Relaxed point defects in HgCd2O3 (R-3m)

Each is one defect in a periodic cell, named by the atoms that it adds and removes. Nearby atoms may have rearranged, and its site needn't be the most stable one. Unless it was free, the lattice is the bulk crystal's, which may come from another functional.

One interstitial H atom (Cd18HHg9O27, charge +1), loosely relaxed in r2SCAN:
55
Lattice="-5.1296 -8.8848 0 5.1296 -8.8848 0 1.7099 -4.936 8.9424" pbc="T T T"
Hg 1.712 -8.882 0.008
Hg -1.704 -2.964 0.006
Hg -1.716 -14.78 0.083
Hg -3.395 -11.869 0.084
Hg -0.029 -11.865 0.074
O 1.793 -14.858 1.89
O -1.714 -8.782 1.887
O -0.085 -5.969 1.931
O 0 -17.768 1.962
O 3.424 -11.843 1.996
O 1.711 -8.88 1.999
O -1.713 -14.735 2.087
O -3.355 -11.884 2.089
O -0.071 -11.885 2.079
Cd 1.704 -16.785 3.135
Cd 0.18 -13.936 3.091
Cd 3.413 -13.825 3.145
Cd 1.714 -10.858 3.148
Cd 5.127 -10.849 3.15
Cd -1.718 -10.64 3.089
Cd -0.007 -7.899 3.146
Cd 3.428 -7.907 3.15
Cd 1.532 -5.04 3.114
H -1.706 -12.824 3.535
O 1.718 -12.853 4.446
O -0.012 -9.858 4.445
O 1.705 -18.743 4.473
O 0.012 -15.81 4.474
O 3.411 -15.802 4.468
O -1.72 -12.843 4.505
O 5.129 -12.84 4.479
O 3.437 -9.865 4.492
O 1.707 -6.912 4.479
Cd 0.053 -11.819 5.748
Cd 0.001 -17.773 5.844
Cd -1.714 -14.888 5.811
Cd 1.726 -14.829 5.818
Cd -3.487 -11.816 5.811
Cd 3.437 -11.847 5.8
Cd -1.717 -8.867 5.818
Cd 1.722 -8.877 5.799
Cd -0.007 -5.931 5.823
O -0.022 -13.808 6.858
O -1.705 -10.893 6.86
O 1.728 -10.855 6.913
O 1.737 -4.926 6.917
O 1.71 -16.788 7.023
O 3.417 -13.817 6.962
O 5.111 -10.857 7.034
O 0.008 -7.91 6.959
O 3.416 -7.923 7.036
Hg -0.013 -13.783 8.841
Hg -1.684 -10.89 8.844
Hg -3.408 -13.816 8.911
Hg 1.689 -10.873 8.89

One interstitial Cu atom (Cd16CuHg8O24), relaxed in r2SCAN with the lattice free:
49
Lattice="-0.3265 1.7753 -8.9672 7.1972 4.1834 9.3542 6.5316 -4.1697 -8.8556" pbc="T T T"
O 6.537 -1.998 -16.11
Cd 4.7 -1.253 -14.74
Cd 8.168 -1.184 -14.517
Cd 6.284 -2.258 -12.017
O 4.519 -1.359 -10.819
O 7.97 -1.384 -10.706
Hg 6.441 -4.03 -9.114
Hg 4.807 -1.177 -8.847
Hg 8.245 -1.203 -8.729
Hg 6.523 1.761 -8.709
Hg 9.943 1.783 -8.574
Cu 1.083 0.675 -7.293
O 5.093 -1.021 -6.874
O 3.339 1.931 -6.891
O 8.519 -1.015 -6.759
O 6.796 1.958 -6.742
O 10.214 1.97 -6.606
Cd 3.382 -0.08 -5.67
Cd 6.756 -0.063 -5.609
Cd 5.01 2.854 -5.59
Cd 10.134 -0.044 -5.468
Cd 8.456 2.889 -5.455
O 1.493 0.879 -4.537
O 6.677 -2.092 -4.334
O 4.962 0.879 -4.277
O 8.388 0.844 -4.179
O 6.685 3.747 -4.155
O 3.273 3.843 -4.241
O 11.763 0.991 -4.078
Cd 4.914 -1.149 -3.009
Cd 3.192 1.834 -2.985
Cd 8.332 -1.123 -2.855
Cd 6.602 1.786 -2.863
Cd 10.071 1.83 -2.778
O 3.154 -0.164 -1.889
O 6.572 -0.206 -1.709
O 8.298 2.77 -1.723
O 9.997 -0.159 -1.579
O 4.877 2.754 -1.631
Hg 3.47 0.032 0.075
Hg 8.636 2.86 0.221
Hg 5.154 2.962 0.34
O 8.985 3.149 2.196
O 5.381 3.13 2.32
Cd 6.842 3.956 3.854
O 10.427 2.11 4.892
Cd 5.152 2.945 6.192
Cd 8.713 3.027 6.187
O 6.881 4.017 7.144

Na in place of one Cd atom (Cd17Hg9NaO27, charge +1), loosely relaxed in r2SCAN:
54
Lattice="-5.1296 -8.8848 0 5.1296 -8.8848 0 1.7099 -4.936 8.9424" pbc="T T T"
Hg 0.092 -11.799 0.004
Hg 0.002 -5.926 0.006
Hg -1.667 -14.891 0.186
Hg -3.472 -11.774 0.189
O 1.749 -14.635 1.811
O -1.532 -8.943 1.814
O 0.068 -17.731 1.955
O 0.114 -11.786 1.995
O 3.52 -11.783 1.963
O 1.818 -8.838 1.969
O 0.085 -5.879 1.994
O -1.592 -14.843 2.189
O -3.389 -11.728 2.193
Cd 1.936 -16.657 2.703
Cd 0.059 -13.73 3.102
Cd 3.477 -13.747 3.103
Cd -1.593 -10.863 3.101
Cd 1.773 -10.83 3.139
Cd 0.098 -7.891 3.106
Cd 1.746 -4.92 3.196
Cd 5.102 -10.742 3.263
Cd 3.513 -7.983 3.265
O -1.646 -6.877 4.318
O 1.682 -12.954 4.434
O -0.116 -9.841 4.437
O 1.22 -17.963 4.49
O 0.45 -16.608 4.491
O -1.722 -12.848 4.49
O 5.144 -12.748 4.502
O 3.29 -9.952 4.535
O 1.798 -6.948 4.502
Cd 1.72 -14.925 5.706
Cd -0.027 -11.868 5.74
Cd -1.807 -8.827 5.703
Cd -0.08 -5.973 5.76
Cd -1.831 -14.853 5.879
Cd -3.514 -11.939 5.875
Cd 3.388 -11.862 5.854
Cd 1.682 -8.912 5.853
Na -0.168 -17.87 6.26
O -0.042 -13.922 6.769
O -1.812 -10.856 6.766
O 3.34 -13.867 6.923
O -0.08 -7.951 6.918
O 1.573 -5.02 6.948
O 1.732 -16.775 6.99
O 1.614 -10.92 6.961
O 5.093 -11.04 7.145
O 3.246 -7.849 7.15
Hg 0.061 -13.911 8.756
Hg -1.751 -10.769 8.755
Hg 6.765 -13.867 8.933
Hg 3.431 -13.813 8.917
Hg 0.016 -7.899 8.911

Na in place of one Cd atom (Cd17Hg9NaO27, charge +3), loosely relaxed in r2SCAN:
54
Lattice="-5.1296 -8.8848 0 5.1296 -8.8848 0 1.7099 -4.936 8.9424" pbc="T T T"
Hg 5.058 -8.941 0.05
Hg -1.674 -14.911 0.202
Hg -3.475 -11.779 0.189
O 1.742 -14.635 1.801
O -1.526 -8.983 1.814
O 0.124 -11.8 1.945
O 0.088 -17.754 2.034
O 3.513 -11.805 1.965
O 1.808 -8.868 1.965
O 0.089 -5.902 1.989
O -1.588 -14.878 2.21
O -3.384 -11.752 2.195
Cd 1.982 -16.642 2.654
Cd 3.478 -13.764 3.085
Cd 0.059 -13.732 3.075
Cd -1.583 -10.893 3.081
Cd 1.759 -10.855 3.126
Cd 0.094 -7.902 3.092
Cd 5.089 -10.79 3.226
Cd 3.468 -8 3.235
Cd 1.747 -4.932 3.19
O -1.656 -6.886 4.323
O 1.684 -12.962 4.427
O -0.121 -9.852 4.417
O 1.2 -17.9 4.531
O 0.477 -16.654 4.509
O -1.717 -12.855 4.491
O 5.145 -12.733 4.511
O 3.289 -9.94 4.502
O 1.795 -6.944 4.518
Cd 1.74 -14.877 5.719
Cd -1.752 -8.811 5.717
Cd -0.036 -11.866 5.757
Cd -0.066 -5.944 5.771
Cd -1.854 -14.825 5.908
Cd -3.521 -11.94 5.917
Cd 3.396 -11.84 5.862
Cd 1.686 -8.896 5.862
Na -0.193 -17.867 6.313
O -1.82 -10.824 6.749
O -0.041 -13.921 6.764
O 1.749 -16.738 6.925
O 3.332 -13.841 6.91
O 1.612 -10.895 6.944
O -0.074 -7.924 6.911
O 1.564 -5.007 7.011
O 3.233 -7.824 7.15
O 5.082 -11.025 7.161
Hg 3.372 -19.644 8.744
Hg 0.059 -13.922 8.756
Hg 1.812 -16.721 8.901
Hg 3.426 -13.812 8.91
Hg 1.711 -10.862 8.937
Hg 0.015 -7.897 8.909

Na in place of one Cd atom (Cd17Hg9NaO27, atomic moments summing to 0.8 μB), loosely relaxed in r2SCAN:
54
Lattice="-5.1296 -8.8848 0 5.1296 -8.8848 0 1.7099 -4.936 8.9424" pbc="T T T"
Hg 0.06 -5.936 0.042
Hg -1.497 -14.562 0.098
O -0.049 -17.759 1.98
O -1.792 -14.847 2.016
O 1.689 -14.818 1.959
O -3.447 -11.881 1.966
O 3.43 -11.867 1.985
O -0.015 -11.842 2.026
O -1.732 -8.835 1.986
O 1.691 -8.85 1.967
O -0.03 -5.92 2.032
Cd -0.018 -13.821 3.133
Cd 3.386 -13.833 3.134
Cd -1.713 -10.865 3.096
Cd 1.694 -10.849 3.103
Cd 5.127 -10.844 3.14
Cd 1.664 -16.799 3.157
Cd -0.018 -7.909 3.164
Cd 3.389 -7.919 3.179
Cd 1.676 -4.924 3.176
O 0.009 -15.732 4.433
O -3.363 -9.933 4.371
O 3.349 -9.934 4.436
O 3.356 -15.816 4.542
O -1.713 -12.869 4.469
O 1.713 -12.861 4.46
O 5.115 -12.786 4.54
O 0.013 -9.863 4.495
O 1.674 -6.904 4.472
Na -0.203 -17.67 5.626
Cd -3.348 -11.818 5.73
Cd 3.405 -11.842 5.706
Cd -1.725 -14.796 5.793
Cd 1.697 -14.825 5.753
Cd 0.078 -11.883 5.763
Cd -1.737 -8.97 5.75
Cd 1.677 -8.896 5.812
Cd -0.01 -5.93 5.804
O 0.045 -13.891 6.941
O 3.409 -13.778 6.915
O -1.568 -10.962 6.928
O -0.113 -7.914 6.947
O 3.313 -7.845 6.942
O 1.659 -4.849 6.946
O 1.836 -10.881 6.992
O 0.65 -19.123 7.109
O 1.467 -17.77 7.096
Hg 5.068 -16.806 8.94
Hg 1.738 -16.471 8.876
Hg 0.015 -13.827 8.938
Hg 3.413 -13.772 8.917
Hg 6.788 -13.777 8.936
Hg -1.631 -10.907 8.912
Hg 3.355 -7.887 8.919

Na in place of one Cd atom (Cd17Hg9NaO27, charge +2, atomic moments summing to 0.9 μB), loosely relaxed in r2SCAN:
54
Lattice="-5.1296 -8.8848 0 5.1296 -8.8848 0 1.7099 -4.936 8.9424" pbc="T T T"
Hg 0 -5.926 0.004
Hg 5.084 -8.916 0.08
Hg -1.653 -14.926 0.195
Hg -3.488 -11.747 0.193
O 1.733 -14.616 1.803
O -1.527 -8.964 1.806
O 0.081 -11.805 1.909
O 3.476 -11.795 1.953
O 1.786 -8.87 1.955
O 0.078 -5.881 1.994
O 0.103 -17.717 2.065
O -1.59 -14.867 2.202
O -3.404 -11.723 2.199
Cd 2.008 -16.615 2.649
Cd 3.476 -13.751 3.096
Cd 0.045 -13.707 3.087
Cd -1.583 -10.885 3.084
Cd 1.731 -10.853 3.119
Cd 0.094 -7.89 3.096
Cd 5.047 -10.811 3.218
Cd 3.425 -8.003 3.221
Cd 1.746 -4.921 3.189
O -1.678 -6.897 4.327
O 1.685 -12.94 4.42
O -0.098 -9.85 4.42
O 1.185 -17.903 4.532
O 0.491 -16.687 4.522
O -1.724 -12.848 4.494
O 5.144 -12.759 4.513
O 3.315 -9.935 4.502
O 1.783 -6.94 4.513
Cd 1.778 -14.854 5.736
Cd -0.029 -11.867 5.748
Cd -1.712 -8.809 5.732
Cd -0.038 -5.947 5.773
Cd -1.853 -14.829 5.905
Cd -3.508 -11.962 5.903
Cd 3.394 -11.847 5.858
Cd 1.698 -8.913 5.858
Na -0.238 -17.91 6.311
O -0.027 -13.932 6.76
O -1.816 -10.832 6.756
O 1.716 -16.784 6.889
O 3.381 -13.854 6.92
O -0.046 -7.92 6.918
O 1.617 -10.918 6.955
O 1.592 -5.005 7.043
O 5.098 -11.053 7.159
O 3.237 -7.833 7.157
Hg 3.362 -19.631 8.749
Hg 0.073 -13.932 8.752
Hg 1.783 -16.744 8.865
Hg 3.44 -13.824 8.909
Hg 0.011 -7.883 8.908

Na in place of one Cd atom (Cd49Hg25NaO75, charge -1), relaxed in r2SCAN:
150
Lattice="-8.5494 -4.936 8.9424 0 9.872 8.9424 -8.5494 4.936 -8.9424" pbc="T T T"
O -8.55 4.936 -6.961
O -10.313 3.917 -4.514
O -6.785 3.918 -4.512
O -8.548 6.971 -4.512
Cd -13.674 1.976 -3.159
Cd -3.423 1.976 -3.159
Cd -8.548 10.853 -3.159
Cd -10.246 2.007 -3.149
Cd -6.851 2.008 -3.148
Cd -11.934 4.929 -3.148
Na -8.548 4.936 -3.104
Cd -5.163 4.93 -3.147
Cd -10.235 7.868 -3.148
Cd -6.861 7.869 -3.147
O -8.549 2.922 -1.972
O -11.982 2.952 -1.983
O -5.115 2.952 -1.982
O -10.292 5.94 -1.972
O -6.805 5.941 -1.971
O -8.548 8.899 -1.982
Hg -13.684 0.01 -0.006
Hg -10.262 0.003 -0.005
Hg -6.836 0.003 -0.005
Hg -3.415 0.01 -0.007
Hg -8.549 2.945 0.003
Hg -15.382 2.95 -0.006
Hg -11.97 2.96 0.005
Hg -5.128 2.96 0.006
Hg -1.716 2.95 -0.005
Hg -13.677 5.917 -0.005
Hg -10.272 5.93 0.003
Hg -6.825 5.93 0.005
Hg -3.421 5.917 -0.004
Hg -11.964 8.884 -0.005
Hg -8.549 8.886 0.006
Hg -5.135 8.884 -0.005
Hg -10.247 11.844 -0.007
Hg -6.852 11.845 -0.005
O -13.684 0.017 1.98
O -10.261 0.002 1.984
O -6.838 0.002 1.984
O -3.416 0.017 1.979
O -15.377 2.949 1.98
O -1.721 2.95 1.98
O -11.966 2.964 1.993
O -8.549 2.965 1.997
O -5.132 2.964 1.994
O -13.678 5.92 1.984
O -10.256 5.922 1.997
O -6.843 5.921 1.999
O -3.421 5.921 1.985
O -11.966 8.885 1.984
O -8.549 8.881 1.994
O -5.133 8.885 1.985
O -10.242 11.842 1.979
O -6.856 11.843 1.98
Cd -8.549 0.992 3.147
Cd -10.257 3.949 3.149
Cd -11.965 6.907 3.147
Cd -5.134 6.907 3.148
Cd -15.412 0.973 3.191
Cd -11.977 0.986 3.153
Cd -5.122 0.985 3.153
Cd -1.687 0.973 3.19
Cd -13.684 3.942 3.153
Cd -6.841 3.949 3.15
Cd -3.414 3.942 3.154
Cd -8.55 6.908 3.15
Cd -10.256 9.879 3.153
Cd -6.842 9.879 3.154
Cd -8.55 12.859 3.19
O -11.957 -0.986 4.47
O -8.549 -0.987 4.467
O -5.14 -0.986 4.47
O -13.67 1.978 4.47
O -10.258 1.975 4.473
O -6.839 1.975 4.473
O -3.426 1.977 4.469
O -15.381 4.944 4.471
O -11.968 4.935 4.473
O -8.549 4.935 4.483
O -5.13 4.935 4.474
O -1.716 4.943 4.471
O -13.678 7.896 4.467
O -10.258 7.896 4.473
O -6.84 7.897 4.474
O -3.42 7.896 4.467
O -11.973 10.848 4.47
O -5.125 10.849 4.471
O -8.549 10.851 4.469
Cd -8.549 -2.963 5.788
Cd -10.263 -0.002 5.788
Cd -6.834 -0.003 5.788
Cd -11.977 2.955 5.791
Cd -8.549 2.959 5.788
Cd -5.119 2.955 5.791
Cd -13.682 5.919 5.788
Cd -10.26 5.923 5.788
Cd -6.837 5.923 5.788
Cd -3.415 5.918 5.788
Cd -15.388 8.884 5.788
Cd -11.967 8.889 5.788
Cd -8.549 8.895 5.791
Cd -5.13 8.889 5.788
Cd -1.709 8.884 5.787
O -10.256 -1.98 6.948
O -6.841 -1.98 6.948
O -11.967 0.978 6.949
O -5.129 0.978 6.949
O -13.684 3.951 6.949
O -3.412 3.951 6.949
O -15.391 6.913 6.948
O -1.706 6.912 6.947
O -13.683 9.871 6.947
O -10.265 9.874 6.948
O -6.832 9.874 6.949
O -3.414 9.871 6.947
O -8.548 0.983 6.951
O -10.261 3.946 6.954
O -6.836 3.945 6.954
O -11.971 6.911 6.952
O -8.549 6.912 6.954
O -5.126 6.91 6.951
Hg -8.549 0.98 8.94
Hg -10.261 3.946 8.942
Hg -6.837 3.946 8.941
Hg -11.975 6.913 8.94
Hg -8.549 6.912 8.941
Hg -5.124 6.912 8.939
O -8.549 0.985 10.928
O -10.261 3.948 10.93
O -6.838 3.948 10.93
O -11.971 6.911 10.928
O -8.549 6.912 10.93
O -5.128 6.911 10.927
Cd -8.549 -0.997 12.086
Cd -10.262 1.968 12.093
Cd -6.837 1.969 12.092
Cd -11.975 4.936 12.093
Cd -8.549 4.935 12.091
Cd -5.124 4.936 12.092
Cd -13.686 7.902 12.085
Cd -10.262 7.902 12.092
Cd -6.837 7.902 12.092
Cd -3.412 7.901 12.084
O -8.549 2.963 13.406
O -10.257 5.922 13.406
O -6.841 5.922 13.406
O -8.549 4.934 15.89
Hg -8.55 4.935 17.88

Li in place of one Hg atom (Cd18Hg8LiO27, charge +2, atomic moments summing to 0.8 μB), loosely relaxed in r2SCAN:
54
Lattice="-5.1296 -8.8848 0 5.1296 -8.8848 0 1.7099 -4.936 8.9424" pbc="T T T"
Hg -0.004 -11.891 0.035
Hg -1.767 -8.924 0.033
Hg -0.005 -5.972 0.048
Hg 1.661 -2.924 0.04
Hg 3.467 -11.812 0.088
Hg 1.771 -8.904 0.078
Li -0.006 -16.162 1.403
O -1.568 -15.066 1.938
O 1.555 -15.06 1.914
O -3.454 -11.88 2.036
O -0.013 -11.925 2.031
O -1.75 -8.932 2.028
O -0.002 -5.964 2.045
O 3.445 -11.893 2.079
O 1.76 -8.923 2.068
Cd -0.013 -13.86 3.212
Cd 3.382 -13.901 3.161
Cd -1.709 -10.908 3.175
Cd 1.694 -10.914 3.186
Cd -0.002 -7.949 3.173
Cd 1.728 -4.992 3.164
Cd 1.841 -16.834 3.333
Cd 5.124 -10.994 3.273
Cd 3.269 -7.936 3.384
O 1.66 -18.797 4.433
O 0.003 -15.916 4.365
O 3.444 -15.797 4.536
O -1.759 -12.922 4.54
O 1.718 -12.93 4.488
O 0.013 -9.882 4.505
O 3.45 -9.919 4.461
O 1.682 -6.864 4.605
O 0.056 -4.026 4.606
Cd -0.012 -17.751 5.843
Cd 0.022 -11.889 5.798
Cd 3.401 -11.899 5.834
Cd -3.424 -11.812 5.836
Cd -1.749 -14.799 5.902
Cd 1.725 -14.814 5.901
Cd -1.651 -8.865 5.867
Cd 1.684 -8.932 5.902
Cd -0.011 -5.93 5.868
O -1.669 -10.851 6.89
O 5.081 -10.829 6.919
O 1.723 -16.808 6.981
O -0.03 -13.854 6.978
O 3.458 -13.837 7.034
O 1.704 -10.911 6.998
O 3.391 -7.874 6.985
O 0.038 -7.846 7.041
O -3.343 -13.615 7.479
O -3.163 -13.576 8.833
Hg -1.634 -10.886 8.87
Hg 5.054 -10.885 8.893

Li in place of one Hg atom (Cd50Hg24LiO75, charge -1), relaxed in r2SCAN:
150
Lattice="-8.5494 -4.936 8.9424 0 9.872 8.9424 -8.5494 4.936 -8.9424" pbc="T T T"
O -8.551 4.936 -7.137
O -10.264 3.946 -4.476
O -6.837 3.947 -4.475
O -8.55 6.913 -4.475
Cd -13.676 1.975 -3.151
Cd -10.248 1.981 -3.175
Cd -6.851 1.981 -3.175
Cd -3.421 1.976 -3.152
Cd -11.958 4.941 -3.175
Cd -8.55 4.935 -3.177
Cd -5.142 4.942 -3.174
Cd -10.259 7.883 -3.174
Cd -6.84 7.883 -3.174
Cd -8.548 10.856 -3.152
O -11.959 2.966 -1.998
O -8.55 2.967 -1.988
O -5.139 2.966 -1.998
O -10.254 5.918 -1.988
O -6.845 5.918 -1.988
O -8.549 8.873 -1.998
Hg -13.687 0 0.002
Hg -10.255 0 0.001
Hg -6.843 0 -0.001
Hg -3.411 -0.001 -0.001
Li 0 0 0
Hg -15.392 2.953 0.003
Hg -11.962 2.965 -0.01
Hg -8.55 2.962 -0.001
Hg -5.138 2.965 -0.011
Hg -1.704 2.952 0
Hg -10.259 5.922 0
Hg -6.842 5.922 0
Hg -3.421 5.926 0
Hg -8.55 8.875 -0.011
Hg -5.128 8.882 0
Hg -6.844 11.856 0.001
O -13.664 -0.009 1.989
O -10.257 -0.006 1.991
O -6.843 -0.006 1.99
O -3.437 -0.008 1.986
O -15.39 2.98 1.989
O -11.966 2.964 1.98
O -8.55 2.957 1.99
O -5.135 2.965 1.98
O -1.711 2.981 1.987
O -13.683 5.929 1.991
O -10.264 5.926 1.99
O -6.835 5.926 1.99
O -3.415 5.93 1.99
O -11.976 8.887 1.99
O -8.55 8.881 1.98
O -5.122 8.887 1.99
O -10.275 11.838 1.986
O -6.824 11.837 1.987
Cd -15.467 0.943 3.043
Cd -1.634 0.943 3.043
Cd -8.55 12.923 3.043
Cd -11.977 0.987 3.148
Cd -5.122 0.987 3.147
Cd -13.684 3.942 3.148
Cd -10.261 3.948 3.149
Cd -6.838 3.948 3.15
Cd -3.416 3.942 3.148
Cd -8.55 6.912 3.149
Cd -10.256 9.88 3.147
Cd -6.843 9.879 3.148
Cd -8.549 0.977 3.158
Cd -11.978 6.916 3.158
Cd -5.121 6.916 3.158
O -11.967 -0.984 4.472
O -8.548 -1.003 4.492
O -5.131 -0.984 4.471
O -13.692 1.967 4.452
O -10.259 1.974 4.471
O -6.839 1.974 4.472
O -3.407 1.966 4.451
O -15.385 4.936 4.472
O -11.969 4.936 4.471
O -8.549 4.936 4.471
O -5.129 4.936 4.472
O -1.713 4.936 4.471
O -13.691 7.906 4.492
O -10.259 7.898 4.471
O -6.839 7.898 4.471
O -3.407 7.905 4.49
O -11.967 10.856 4.471
O -8.55 10.874 4.45
O -5.131 10.856 4.471
Cd -10.255 -0.007 5.795
Cd -6.842 -0.008 5.796
Cd -11.977 2.956 5.785
Cd -8.549 2.96 5.793
Cd -5.12 2.956 5.785
Cd -13.682 5.93 5.795
Cd -10.26 5.924 5.793
Cd -6.837 5.924 5.794
Cd -3.414 5.93 5.795
Cd -11.976 8.885 5.795
Cd -8.549 8.895 5.785
Cd -5.121 8.885 5.794
Cd -8.548 -3.051 5.9
Cd -15.464 8.929 5.9
Cd -1.631 8.929 5.899
O -10.274 -1.965 6.955
O -6.823 -1.966 6.957
O -11.976 0.985 6.952
O -8.549 0.991 6.963
O -5.122 0.985 6.953
O -13.683 3.943 6.952
O -10.263 3.946 6.952
O -6.835 3.946 6.953
O -3.415 3.943 6.952
O -15.387 6.892 6.956
O -11.964 6.907 6.963
O -8.549 6.915 6.953
O -5.132 6.908 6.963
O -1.708 6.892 6.954
O -13.661 9.88 6.957
O -10.256 9.878 6.953
O -6.841 9.878 6.952
O -3.434 9.881 6.954
Hg -5.127 0.991 8.943
Hg -10.257 3.95 8.943
Hg -3.422 3.945 8.942
Hg -6.84 3.95 8.943
Hg -8.548 6.909 8.943
Hg -1.706 6.919 8.941
Hg -8.548 0.997 8.954
Hg -11.96 6.907 8.954
Hg -5.136 6.906 8.953
O -8.549 1 10.941
O -10.253 3.953 10.93
O -6.844 3.954 10.931
O -11.959 6.906 10.941
O -8.549 6.905 10.931
O -5.139 6.906 10.94
Cd -8.55 -0.984 12.095
Cd -10.258 1.989 12.117
Cd -6.839 1.989 12.117
Cd -11.956 4.93 12.117
Cd -8.548 4.937 12.119
Cd -5.141 4.93 12.117
Cd -13.677 7.896 12.095
Cd -10.247 7.891 12.117
Cd -6.85 7.891 12.117
Cd -3.422 7.897 12.093
O -8.548 2.958 13.417
O -10.261 5.925 13.417
O -6.835 5.926 13.419
O -8.547 4.936 16.079

Li in place of one Hg atom (Cd50Hg24LiO75, charge +1), relaxed in r2SCAN:
150
Lattice="-8.5494 -4.936 8.9424 0 9.872 8.9424 -8.5494 4.936 -8.9424" pbc="T T T"
Li -8.412 4.977 -7.819
O -10.207 3.977 -4.5
O -6.896 3.976 -4.503
O -8.552 6.846 -4.504
Cd -10.272 1.94 -3.103
Cd -6.824 1.939 -3.103
Cd -13.679 1.971 -3.147
Cd -3.415 1.969 -3.144
Cd -12.003 4.938 -3.104
Cd -8.551 4.933 -3.085
Cd -5.092 4.935 -3.1
Cd -10.28 7.924 -3.104
Cd -6.819 7.926 -3.101
Cd -8.548 10.86 -3.144
O -8.547 2.941 -1.987
O -11.959 2.964 -1.984
O -5.135 2.961 -1.984
O -10.274 5.931 -1.987
O -6.824 5.929 -1.99
O -8.549 8.874 -1.984
Hg -13.79 0.009 -0.012
Hg -3.319 0.01 0.003
Hg -15.431 2.858 -0.009
Hg -11.983 2.949 0.006
Hg -8.549 2.945 0.006
Hg -1.668 2.864 -0.006
Hg -5.117 2.951 0.007
Hg -10.27 5.927 0.007
Hg -6.827 5.928 0.004
Hg -8.548 8.898 0.007
Hg -10.196 11.927 0.004
Hg -6.902 11.932 -0.009
O -13.829 0.009 1.992
O -10.283 -0.01 2.006
O -6.821 -0.009 2.008
O -3.296 0.009 2.003
O -15.452 2.828 1.995
O -1.655 2.84 1.996
O -12 2.94 1.996
O -5.102 2.944 1.996
O -8.55 2.955 1.991
O -13.695 5.904 2.005
O -10.262 5.922 1.991
O -6.833 5.925 1.989
O -3.403 5.909 2.009
O -11.964 8.901 2.006
O -8.548 8.916 1.996
O -5.132 8.905 2.009
O -10.188 11.948 2.004
O -6.92 11.958 1.994
Cd -11.986 0.97 3.146
Cd -13.697 3.94 3.146
Cd -3.404 3.942 3.15
Cd -6.835 9.888 3.148
Cd -8.552 0.98 3.156
Cd -5.12 0.976 3.152
Cd -10.267 3.941 3.151
Cd -6.833 3.944 3.151
Cd -11.972 6.908 3.154
Cd -8.548 6.915 3.151
Cd -5.125 6.911 3.157
Cd -10.262 9.882 3.151
Cd -15.306 1.034 3.331
Cd -1.787 1.027 3.308
Cd -8.553 12.741 3.313
O -12 -0.978 4.474
O -8.551 -0.99 4.478
O -5.101 -0.978 4.476
O -13.647 1.99 4.523
O -10.264 1.968 4.47
O -6.836 1.971 4.47
O -3.445 1.99 4.518
O -15.392 4.9 4.474
O -11.974 4.931 4.47
O -8.549 4.934 4.464
O -5.124 4.933 4.47
O -1.704 4.905 4.477
O -13.677 7.892 4.476
O -10.258 7.899 4.47
O -6.837 7.901 4.47
O -3.417 7.897 4.483
O -8.546 10.824 4.519
O -11.943 10.874 4.476
O -5.151 10.876 4.477
Cd -8.543 -2.956 5.821
Cd -10.252 0.002 5.801
Cd -6.845 0.004 5.8
Cd -11.941 2.974 5.814
Cd -8.549 2.961 5.793
Cd -5.154 2.976 5.812
Cd -13.668 5.923 5.801
Cd -10.257 5.92 5.794
Cd -6.839 5.921 5.794
Cd -3.424 5.927 5.803
Cd -15.375 8.879 5.817
Cd -11.964 8.872 5.8
Cd -8.546 8.853 5.813
Cd -5.126 8.875 5.802
Cd -1.71 8.878 5.831
O -13.662 9.875 6.948
O -10.264 -1.975 6.954
O -6.826 -1.969 6.951
O -11.944 0.995 6.977
O -8.549 0.989 6.964
O -5.151 0.999 6.972
O -13.655 3.959 6.976
O -10.242 3.955 6.967
O -6.854 3.956 6.966
O -3.441 3.963 6.974
O -15.386 6.897 6.951
O -11.962 6.905 6.964
O -8.548 6.89 6.966
O -5.132 6.906 6.963
O -1.705 6.899 6.963
O -10.256 9.843 6.973
O -6.834 9.842 6.976
O -3.421 9.875 6.963
Hg -5.12 6.914 8.949
Hg -11.942 0.98 8.963
Hg -8.548 0.973 8.951
Hg -5.154 0.977 8.958
Hg -6.847 3.949 8.953
Hg -13.67 3.972 8.962
Hg -10.251 3.951 8.954
Hg -3.427 3.971 8.959
Hg -11.978 6.914 8.951
Hg -8.55 6.899 8.953
Hg -10.278 9.85 8.959
Hg -6.822 9.85 8.961
O -8.549 0.966 10.944
O -10.258 3.947 10.944
O -6.838 3.944 10.943
O -11.986 6.918 10.944
O -8.551 6.907 10.943
O -5.114 6.917 10.942
Cd -8.55 -0.998 12.096
Cd -10.252 1.977 12.109
Cd -6.844 1.974 12.106
Cd -11.96 4.937 12.11
Cd -8.547 4.933 12.107
Cd -5.134 4.936 12.105
Cd -13.688 7.899 12.095
Cd -10.259 7.887 12.108
Cd -6.84 7.888 12.106
Cd -3.416 7.897 12.099
O -8.551 2.961 13.434
O -10.254 5.916 13.438
O -6.837 5.922 13.425
O -8.528 4.937 15.932
O -8.423 4.958 17.363
